Relaxed surfaces of Y5N12Zr6Nb (P4/mmm)

Miller indices refer to the conventional cell with roughly a = 3.3 Å, c = 27.9 Å. A slab's termination, or an adsorbate's site, needn't be the most stable one. Unless it was free, the lattice is the bulk crystal's, which may come from another functional.

A (001) slab (12 N, 1 Nb, 5 Y and 6 Zr atoms), relaxed in PBEsol with the first 16 atoms held:
24
Lattice="3.2932 0 0 0 3.2932 0 0 0 40.8963" pbc="T T F"
Zr 0 0 12.297
N 1.647 1.647 12.275
N 0 0 14.539
Zr 1.647 1.647 14.559
Nb 0 0 16.75
N 1.647 1.647 16.75
Zr 1.647 1.647 18.94
N 0 0 18.96
Zr 0 0 21.202
N 1.647 1.647 21.224
N 0 0 23.459
Zr 1.647 1.647 23.493
N 1.647 1.647 25.74
Y 0 0 25.849
N 0 0 28.27
Y 1.647 1.647 28.312
Y 0 0 7.719
N 1.647 1.647 7.78
N 0 0 10.004
Zr 1.647 1.647 10.034
Y 0 0 30.768
N 1.647 1.647 30.773
N 0 0 33.13
Y 1.647 1.647 33.19

A (110) slab (60 N, 5 Nb, 25 Y and 30 Zr atoms), relaxed in PBEsol with the first 24 atoms held:
120
Lattice="4.6572 0 0 0 28.0177 0 0 0 24.6145" pbc="T T F"
Y 0 0 12.307
N 2.329 0 12.307
Y 2.329 2.446 12.307
N 0 2.488 12.307
Y 0 4.909 12.307
N 2.329 5.019 12.307
N 0 7.299 12.307
Zr 2.329 7.265 12.307
N 2.329 9.534 12.307
Zr 0 9.556 12.307
N 0 11.798 12.307
Zr 2.329 11.818 12.307
Nb 0 14.009 12.307
N 2.329 14.009 12.307
N 0 16.219 12.307
Zr 2.329 16.199 12.307
Zr 0 18.461 12.307
N 2.329 18.484 12.307
N 0 20.718 12.307
Zr 2.329 20.752 12.307
N 2.329 22.999 12.307
Y 0 23.108 12.307
N 0 25.53 12.307
Y 2.329 25.571 12.307
Y 0 0 7.496
N 2.329 0 7.499
Y 2.329 2.431 7.498
N 0 2.52 7.506
Y 0 4.963 7.529
Y 0 23.054 7.529
N 0 25.498 7.506
Y 2.329 25.587 7.498
N 2.329 5.146 7.56
N 2.329 22.872 7.56
N 0 7.368 7.731
N 2.329 9.568 7.721
N 0 11.848 7.741
N 2.329 14.009 7.739
N 0 16.17 7.741
N 2.329 18.45 7.721
N 0 20.649 7.731
Zr 2.329 7.319 7.84
Zr 2.329 20.699 7.84
Zr 0 9.598 7.89
Zr 2.329 11.845 7.923
Zr 2.329 16.172 7.923
Zr 0 18.42 7.89
Nb 0 14.009 8.086
N 0 0 9.825
N 2.329 2.468 9.824
N 2.329 25.549 9.824
Y 2.329 0 9.885
Y 0 2.449 9.877
Y 2.329 4.878 9.93
N 0 4.98 9.865
N 0 23.038 9.865
Y 2.329 23.139 9.93
Y 0 25.569 9.877
Zr 0 7.245 10.014
N 2.329 7.268 9.987
N 0 9.526 10.035
N 0 18.491 10.035
N 2.329 20.75 9.987
Zr 0 20.773 10.014
Zr 2.329 9.543 10.05
Zr 0 11.791 10.074
N 2.329 11.795 10.064
N 0 14.009 10.146
Nb 2.329 14.009 10.059
Zr 0 16.227 10.074
N 2.329 16.223 10.064
Zr 2.329 18.475 10.05
Zr 0 11.791 14.54
N 0 14.009 14.469
Zr 0 16.227 14.54
Zr 0 7.245 14.601
N 2.329 7.268 14.628
N 0 9.526 14.58
Zr 2.329 9.543 14.564
N 2.329 11.795 14.55
Nb 2.329 14.009 14.556
N 2.329 16.223 14.55
N 0 18.491 14.58
Zr 2.329 18.475 14.564
N 2.329 20.75 14.628
Zr 0 20.773 14.601
Y 2.329 0 14.729
Y 0 2.449 14.737
Y 2.329 4.878 14.684
N 0 4.98 14.75
N 0 23.038 14.75
Y 2.329 23.139 14.684
Y 0 25.569 14.737
N 0 0 14.789
N 2.329 2.468 14.79
N 2.329 25.549 14.79
Nb 0 14.009 16.529
Zr 0 9.598 16.725
Zr 2.329 11.845 16.691
Zr 2.329 16.172 16.691
Zr 0 18.42 16.725
Zr 2.329 7.319 16.774
Zr 2.329 20.699 16.774
N 0 7.368 16.884
N 2.329 9.568 16.893
N 0 11.848 16.874
N 2.329 14.009 16.876
N 0 16.17 16.874
N 2.329 18.45 16.893
N 0 20.649 16.884
Y 0 0 17.118
N 2.329 0 17.116
Y 2.329 2.431 17.117
N 0 2.52 17.108
Y 0 4.963 17.085
N 2.329 5.146 17.055
N 2.329 22.872 17.055
Y 0 23.054 17.085
N 0 25.498 17.108
Y 2.329 25.587 17.117

A (111) slab (60 N, 5 Nb, 25 Y and 30 Zr atoms), relaxed in PBEsol with the first 44 atoms held:
120
Lattice="4.6572 0 0 2.3286 28.1143 0 0 0 26.7025" pbc="T T F"
N 2.329 20.454 11.28
Zr 4.657 20.488 11.283
N 4.657 22.727 11.469
Y 2.329 22.836 11.478
N 2.329 25.249 11.679
Y 4.657 25.291 11.682
Y 2.329 27.729 11.885
N 4.657 27.729 11.885
Y 2.329 2.052 12.087
N 4.657 2.094 12.091
Y 4.657 4.507 12.291
N 2.329 4.616 12.3
Zr 2.329 6.855 12.486
N 4.657 6.888 12.489
N 2.329 9.116 12.674
Zr 4.657 9.138 12.676
Zr 2.329 11.392 12.863
N 4.657 11.372 12.862
N 2.329 13.575 13.045
Nb 4.657 13.575 13.045
Zr 2.329 15.758 13.226
N 4.657 15.778 13.228
N 2.329 18.034 13.416
Zr 4.657 18.012 13.414
Zr 2.329 20.295 13.603
N 4.657 20.261 13.601
N 2.329 22.534 13.79
Y 4.657 22.643 13.799
Y 2.329 25.098 14.003
N 4.657 25.056 13.999
N 2.329 27.536 14.205
Y 4.657 27.536 14.205
N 2.329 1.901 14.411
Y 4.657 1.859 14.408
Y 2.329 4.314 14.612
N 4.657 4.423 14.621
N 2.329 6.696 14.81
Zr 4.657 6.662 14.807
Zr 2.329 8.945 14.997
N 4.657 8.923 14.995
N 2.329 11.179 15.182
Zr 4.657 11.199 15.184
Nb 2.329 13.382 15.366
N 4.657 13.382 15.366
Y 4.657 5.262 7.494
N 2.329 5.381 7.545
N 4.657 7.414 7.943
Zr 2.329 7.399 8.081
N 2.329 9.622 8.113
Zr 4.657 9.619 8.306
N 4.657 11.852 8.327
Zr 2.329 11.82 8.52
N 2.329 13.987 8.509
N 4.657 16.122 8.668
N 2.329 18.396 8.833
Nb 4.657 13.955 8.855
Zr 2.329 16.119 8.859
Zr 4.657 18.343 8.998
N 4.657 20.588 9.021
Zr 2.329 20.621 9.141
N 2.329 22.828 9.094
Y 4.657 22.993 9.089
N 4.657 25.4 9.303
Y 2.329 25.481 9.309
N 2.329 27.883 9.511
Y 4.657 27.896 9.51
N 2.329 2.19 9.738
Y 4.657 2.159 9.717
N 4.657 4.748 9.737
Y 2.329 4.612 9.806
N 2.329 7.062 10.203
Zr 4.657 7.066 10.216
Zr 2.329 9.344 10.449
N 4.657 9.324 10.44
N 2.329 11.577 10.653
Zr 4.657 11.57 10.655
Nb 2.329 13.78 10.814
N 4.657 13.767 10.914
N 2.329 15.975 11.001
Zr 4.657 15.983 11.008
N 4.657 18.23 11.147
Zr 2.329 18.21 11.161
N 2.329 15.587 15.478
Zr 4.657 15.585 15.472
Zr 2.329 17.824 15.664
N 4.657 17.844 15.675
N 2.329 20.087 15.905
Zr 4.657 20.116 15.888
N 4.657 22.347 16.226
Y 2.329 22.451 16.166
Y 4.657 24.854 16.416
N 2.329 24.852 16.484
Y 2.329 27.287 16.618
N 4.657 27.287 16.667
Y 2.329 1.687 16.997
Y 4.657 4.215 17.003
N 2.329 4.369 16.986
Zr 2.329 6.535 16.956
N 4.657 1.757 17.069
N 4.657 6.569 17.081
Zr 4.657 8.808 17.137
N 2.329 8.766 17.301
Zr 2.329 11.048 17.318
Nb 4.657 13.231 17.369
N 4.657 11.036 17.496
Zr 2.329 15.378 17.622
N 2.329 13.199 17.672
N 4.657 15.357 17.812
Zr 4.657 17.599 17.811
N 2.329 17.617 17.987
Zr 2.329 19.849 18.043
N 4.657 19.789 18.153
N 2.329 21.994 18.507
Y 4.657 22.145 18.562
N 4.657 24.505 18.77
Y 2.329 24.606 18.792
N 2.329 27.007 18.989
Y 4.657 26.983 18.999
N 2.329 1.102 19.217
Y 4.657 1.146 19.308

A (112) slab (60 N, 5 Nb, 25 Y and 30 Zr atoms), relaxed in PBEsol with the first 44 atoms held:
120
Lattice="4.6572 0 0 0 28.4021 0 0 0 27.4726" pbc="T T F"
Y 2.329 1.649 11.84
N 0 1.691 11.847
Zr 0 15.598 11.798
N 2.329 15.618 11.802
Y 0 4.079 12.244
Zr 2.329 17.83 12.169
N 0 17.852 12.173
N 2.329 4.187 12.262
Zr 0 20.09 12.545
N 2.329 20.056 12.539
N 0 6.437 12.636
Zr 2.329 6.403 12.631
N 0 22.306 12.913
Y 2.329 22.414 12.931
N 2.329 8.641 13.003
Zr 0 8.663 13.006
Y 0 24.844 13.335
N 2.329 24.802 13.328
N 0 10.875 13.374
Zr 2.329 10.895 13.377
Nb 0 13.056 13.736
N 2.329 13.056 13.736
N 0 27.257 13.736
Y 2.329 27.257 13.736
Y 0 1.268 14.137
N 2.329 1.309 14.144
N 0 15.236 14.099
Zr 2.329 15.216 14.095
Y 2.329 3.697 14.541
Zr 0 17.448 14.466
N 2.329 17.47 14.47
N 0 3.805 14.559
N 0 19.674 14.836
Zr 2.329 19.708 14.842
Zr 0 6.021 14.928
N 2.329 6.055 14.933
N 2.329 21.924 15.21
Y 0 22.032 15.228
N 0 8.26 15.3
Zr 2.329 8.282 15.303
N 0 24.42 15.625
Y 2.329 24.462 15.632
Zr 0 10.513 15.674
N 2.329 10.493 15.671
Y 0 5.238 7.52
N 2.329 5.356 7.576
N 0 7.34 8.144
Zr 2.329 7.317 8.28
N 2.329 9.521 8.493
Y 0 25.902 8.529
N 2.329 25.927 8.618
Zr 0 9.5 8.689
N 0 11.71 8.885
Y 2.329 28.139 9.047
Zr 2.329 11.668 9.075
N 0 28.109 9.055
N 2.329 13.827 9.214
Y 0 2.032 9.502
N 2.329 2.095 9.535
N 0 15.955 9.522
Nb 0 13.761 9.55
N 0 4.555 9.721
Zr 2.329 15.934 9.694
Y 2.329 4.424 9.784
N 2.329 18.201 9.884
Zr 0 18.147 10.047
N 0 20.367 10.285
Zr 0 6.81 10.386
N 2.329 6.811 10.372
Zr 2.329 20.39 10.414
N 2.329 22.556 10.566
Y 0 22.694 10.562
N 0 25.152 10.724
N 0 9.038 10.795
Zr 2.329 9.056 10.806
Y 2.329 25.18 10.785
Zr 0 11.255 11.183
N 2.329 11.265 11.187
N 2.329 27.661 11.346
Y 0 27.633 11.385
Nb 2.329 13.449 11.513
N 0 13.412 11.592
N 0 12.699 15.881
Nb 2.329 12.662 15.96
Y 0 26.88 16.088
N 2.329 26.852 16.126
N 2.329 14.846 16.286
Zr 0 14.856 16.29
Y 2.329 0.931 16.687
N 0 0.959 16.749
N 0 17.073 16.677
Zr 2.329 17.056 16.667
Y 0 3.417 16.91
N 2.329 3.555 16.906
Zr 2.329 5.721 17.058
Zr 0 19.301 17.086
N 2.329 19.3 17.1
N 0 5.744 17.188
Zr 0 7.964 17.425
N 2.329 7.91 17.589
Y 2.329 21.687 17.689
Zr 2.329 10.177 17.778
N 0 21.556 17.751
Nb 0 12.35 17.922
N 2.329 24.016 17.938
N 0 10.156 17.951
Y 0 24.079 17.971
N 2.329 12.284 18.259
Zr 2.329 14.443 18.398
N 0 26.404 18.417
Y 2.329 26.374 18.426
N 0 14.401 18.588
Zr 0 16.611 18.784
Y 0 0.209 18.944
N 2.329 0.184 18.854
N 2.329 16.59 18.98
Zr 2.329 18.794 19.193
N 0 18.771 19.329
N 2.329 20.755 19.896
Y 0 20.873 19.952
